Relaxed structures: P3m1 CuScS2(11-20) on Pm-3m BaSnO3(110)

2 cells of CuScS2(11-20) on 3 of BaSnO3(110), with [0001] along [1-10]; the film is strained by −2.5% and −4.1% in the plane and +2.9% along its normal. The learned potential PET-MAD placed the film on the substrate, for up to three pairs of terminations. DFT then relaxed up to 6 Å on each side of the interface, with the rest of the substrate held and the rest of the film rigid, and the same atoms of each slab alone.

The interface (21 Ba, 24 Cu, 63 O, 48 S, 24 Sc and 21 Sn atoms), relaxed in r2SCAN+rVV10:
201
Lattice="0 5.8312 0 -12.3698 0 0 0 0 56" pbc="T T F"
O -10.307 4.471 6.646
O -6.184 4.471 6.646
O -2.061 4.471 6.646
Ba -8.245 5.684 7.654
Ba -4.122 5.684 7.654
Ba 0.001 5.684 7.654
O -8.245 2.621 7.798
O -4.122 2.621 7.798
O 0.001 2.621 7.798
Sn -10.307 2.974 7.895
Sn -6.183 2.974 7.895
Sn -2.06 2.974 7.895
O -10.308 1.304 9.093
O -6.185 1.304 9.093
O -2.061 1.304 9.093
O -10.312 4.23 9.466
O -6.188 4.23 9.466
O -2.065 4.23 9.466
O -8.247 0.017 10.725
O -4.124 0.017 10.725
O -0.001 0.017 10.725
Sn -10.309 5.826 10.729
Sn -6.185 5.826 10.729
Sn -2.062 5.826 10.729
Ba -8.249 2.889 10.776
Ba -4.126 2.889 10.776
Ba -0.003 2.889 10.776
O -10.308 1.458 12.198
O -6.185 1.458 12.198
O -2.062 1.458 12.198
O -10.308 4.373 12.198
O -6.185 4.373 12.198
O -2.062 4.373 12.198
Ba -8.246 0 13.656
Ba -4.123 0 13.656
Ba 0 0 13.656
Sn -10.308 2.916 13.656
O -8.246 2.916 13.656
Sn -6.185 2.916 13.656
O -4.123 2.916 13.656
Sn -2.062 2.916 13.656
O 0 2.916 13.656
O -10.308 1.458 15.114
O -6.185 1.458 15.114
O -2.062 1.458 15.114
O -10.308 4.373 15.114
O -6.185 4.373 15.114
O -2.062 4.373 15.114
Sn -10.308 0 16.571
O -8.246 0 16.571
Sn -6.185 0 16.571
O -4.123 0 16.571
Sn -2.062 0 16.571
O 0 0 16.571
Ba -8.246 2.916 16.571
Ba -4.123 2.916 16.571
Ba 0 2.916 16.571
O -10.308 1.458 18.029
O -6.185 1.458 18.029
O -2.062 1.458 18.029
O -10.308 4.373 18.029
O -6.185 4.373 18.029
O -2.062 4.373 18.029
Ba -8.246 0 19.487
Ba -4.123 0 19.487
Ba 0 0 19.487
Sn -10.308 2.916 19.487
O -8.246 2.916 19.487
Sn -6.185 2.916 19.487
O -4.123 2.916 19.487
Sn -2.062 2.916 19.487
O 0 2.916 19.487
O -10.308 1.458 20.945
O -6.185 1.458 20.945
O -2.062 1.458 20.945
O -10.308 4.373 20.945
O -6.185 4.373 20.945
O -2.062 4.373 20.945
Ba -8.272 2.905 22.343
O -4.126 0.055 22.366
Ba -4.098 2.902 22.372
Ba -0.002 2.91 22.397
Sn -10.302 5.828 22.404
O -8.227 5.83 22.413
Sn -6.169 5.822 22.388
Sn -2.079 5.829 22.416
O -0.013 5.797 22.429
O -6.116 4.286 23.731
O -10.299 1.453 23.817
O -10.253 4.434 23.945
O -2.235 4.367 23.857
O -2.07 1.394 23.986
O -6.135 1.266 24.053
O -8.244 2.784 25.077
O -12.351 2.95 25.104
Sn -6.21 2.941 25.189
Ba -12.344 0.046 25.305
Sn -10.271 2.874 25.293
Sn -2.071 2.964 25.333
Ba -8.241 5.775 25.336
O -4.146 2.756 25.37
Ba -4.079 5.766 25.48
O -6.346 4.346 26.59
O -1.424 4.26 26.713
O -10.909 1.693 26.777
Sc -0.014 3.117 27.611
S -10.14 4.424 27.599
S -1.804 1.391 27.717
S -7.823 1.672 28.024
Cu -9.896 0.729 28.227
Sc -6.04 3.453 28.344
S -3.832 4.379 28.258
Cu -3.422 0.559 28.939
Cu -0.891 0.716 29.823
Sc -9.174 3.111 29.788
S -0.661 4.317 29.861
Cu -7.113 0.906 29.992
S -11.104 1.512 29.954
S -4.952 1.65 30.037
Sc -2.835 3.126 30.052
S -7.123 4.524 30.196
S -1.781 1.512 31.845
Cu -10.18 0.766 31.882
Cu -3.933 0.8 31.893
S -8.054 1.591 31.918
Sc -12.124 3.075 31.855
S -10.039 4.384 31.851
S -3.856 4.418 31.947
Sc -5.976 3.073 31.95
Cu -7.048 0.778 33.802
Cu -0.863 0.778 33.802
S -11.102 1.55 33.801
S -4.917 1.55 33.801
Sc -9.057 3.081 33.803
Sc -2.872 3.081 33.803
S -6.96 4.397 33.802
S -0.775 4.397 33.802
Cu -10.14 0.778 35.718
Cu -3.955 0.778 35.718
S -8.01 1.55 35.717
S -1.825 1.55 35.717
Sc -12.15 3.081 35.718
Sc -5.965 3.081 35.718
S -10.052 4.397 35.718
S -3.867 4.397 35.718
Cu -7.048 0.778 37.634
Cu -0.863 0.778 37.634
S -11.102 1.55 37.632
S -4.917 1.55 37.632
Sc -9.057 3.081 37.634
Sc -2.872 3.081 37.634
S -6.96 4.397 37.633
S -0.775 4.397 37.633
Cu -10.14 0.778 39.549
Cu -3.955 0.778 39.549
S -8.01 1.55 39.548
S -1.825 1.55 39.548
Sc -12.15 3.081 39.55
Sc -5.965 3.081 39.55
S -10.052 4.397 39.549
S -3.867 4.397 39.549
Cu -7.048 0.778 41.465
Cu -0.863 0.778 41.465
S -11.102 1.55 41.464
S -4.917 1.55 41.464
Sc -9.057 3.081 41.465
Sc -2.872 3.081 41.465
S -6.96 4.397 41.465
S -0.775 4.397 41.465
Cu -10.14 0.778 43.38
Cu -3.955 0.778 43.38
S -8.01 1.55 43.379
S -1.825 1.55 43.379
Sc -12.15 3.081 43.381
Sc -5.965 3.081 43.381
S -10.052 4.397 43.38
S -3.867 4.397 43.38
Sc -9.051 3.067 45.231
Sc -2.866 3.067 45.231
Cu -7.036 0.746 45.261
Cu -0.851 0.746 45.261
S -11.107 1.57 45.286
S -4.923 1.57 45.286
S -6.937 4.368 45.322
S -0.752 4.368 45.322
S -10.084 4.444 47.103
S -3.899 4.444 47.103
S -8.006 1.517 47.189
S -1.821 1.517 47.189
Cu -10.218 0.826 47.278
Cu -4.033 0.826 47.278
Sc -12.185 3.12 47.4
Sc -6 3.12 47.4
Cu -6.581 0.457 48.571
Cu -0.396 0.457 48.571
Sc -9.074 3.079 48.808
Sc -2.889 3.079 48.808
S -11.026 1.672 49.221
S -4.841 1.672 49.221
S -7.082 4.311 49.342
S -0.897 4.311 49.342

The strained slab of P3m1 CuScS2(11-20) alone (24 Cu, 48 S and 24 Sc atoms), relaxed in r2SCAN+rVV10:
96
Lattice="0 5.8312 0 -12.3698 0 0 0 0 34.56" pbc="T T F"
S -10.141 4.279 6.545
S -3.957 4.279 6.546
S -7.907 1.64 6.651
S -1.723 1.641 6.651
Sc -12.136 3.033 7.067
Sc -5.95 3.031 7.067
Cu -9.636 0.435 7.298
Cu -3.449 0.435 7.299
Sc -9.063 3.085 8.498
Sc -2.878 3.085 8.499
Cu -7.095 0.79 8.585
Cu -0.911 0.79 8.584
S -11.07 1.481 8.685
S -4.885 1.48 8.685
S -6.951 4.414 8.763
S -0.766 4.414 8.764
Cu -10.102 0.725 10.617
Cu -3.916 0.726 10.617
S -7.984 1.536 10.58
S -1.798 1.536 10.579
Sc -12.112 3.035 10.648
Sc -5.928 3.035 10.648
S -10.002 4.346 10.555
S -3.818 4.346 10.556
Cu -7.02 0.751 12.493
Cu -0.835 0.751 12.493
S -11.074 1.522 12.492
S -4.889 1.522 12.492
Sc -9.029 3.054 12.494
Sc -2.844 3.054 12.494
S -6.931 4.37 12.493
S -0.747 4.37 12.493
Cu -10.112 0.751 14.409
Cu -3.927 0.751 14.409
S -7.982 1.522 14.408
S -1.797 1.522 14.408
Sc -12.122 3.054 14.41
Sc -5.937 3.054 14.41
S -10.024 4.37 14.409
S -3.839 4.37 14.409
Cu -7.02 0.751 16.325
Cu -0.835 0.751 16.325
S -11.074 1.522 16.324
S -4.889 1.522 16.324
Sc -9.029 3.054 16.325
Sc -2.844 3.054 16.325
S -6.931 4.37 16.325
S -0.747 4.37 16.325
Cu -10.112 0.751 18.24
Cu -3.927 0.751 18.24
S -7.982 1.522 18.239
S -1.797 1.522 18.239
Sc -12.122 3.054 18.241
Sc -5.937 3.054 18.241
S -10.024 4.37 18.24
S -3.839 4.37 18.24
Cu -7.02 0.751 20.156
Cu -0.835 0.751 20.156
S -11.074 1.522 20.155
S -4.889 1.522 20.155
Sc -9.029 3.054 20.157
Sc -2.844 3.054 20.157
S -6.931 4.37 20.156
S -0.747 4.37 20.156
Cu -10.112 0.751 22.072
Cu -3.927 0.751 22.072
S -7.982 1.522 22.07
S -1.797 1.522 22.07
Sc -12.122 3.054 22.072
Sc -5.937 3.054 22.072
S -10.024 4.37 22.072
S -3.839 4.37 22.072
Sc -9.023 3.04 23.922
Sc -2.838 3.04 23.922
Cu -7.008 0.719 23.952
Cu -0.823 0.719 23.952
S -11.079 1.542 23.977
S -4.894 1.542 23.977
S -6.909 4.34 24.014
S -0.724 4.34 24.014
S -10.056 4.417 25.794
S -3.871 4.417 25.794
S -7.978 1.489 25.881
S -1.793 1.489 25.881
Cu -10.19 0.798 25.969
Cu -4.005 0.798 25.969
Sc -12.157 3.093 26.091
Sc -5.972 3.093 26.091
Cu -6.553 0.429 27.262
Cu -0.368 0.429 27.262
Sc -9.046 3.052 27.5
Sc -2.861 3.052 27.5
S -10.998 1.644 27.912
S -4.813 1.644 27.912
S -7.054 4.283 28.033
S -0.869 4.283 28.033
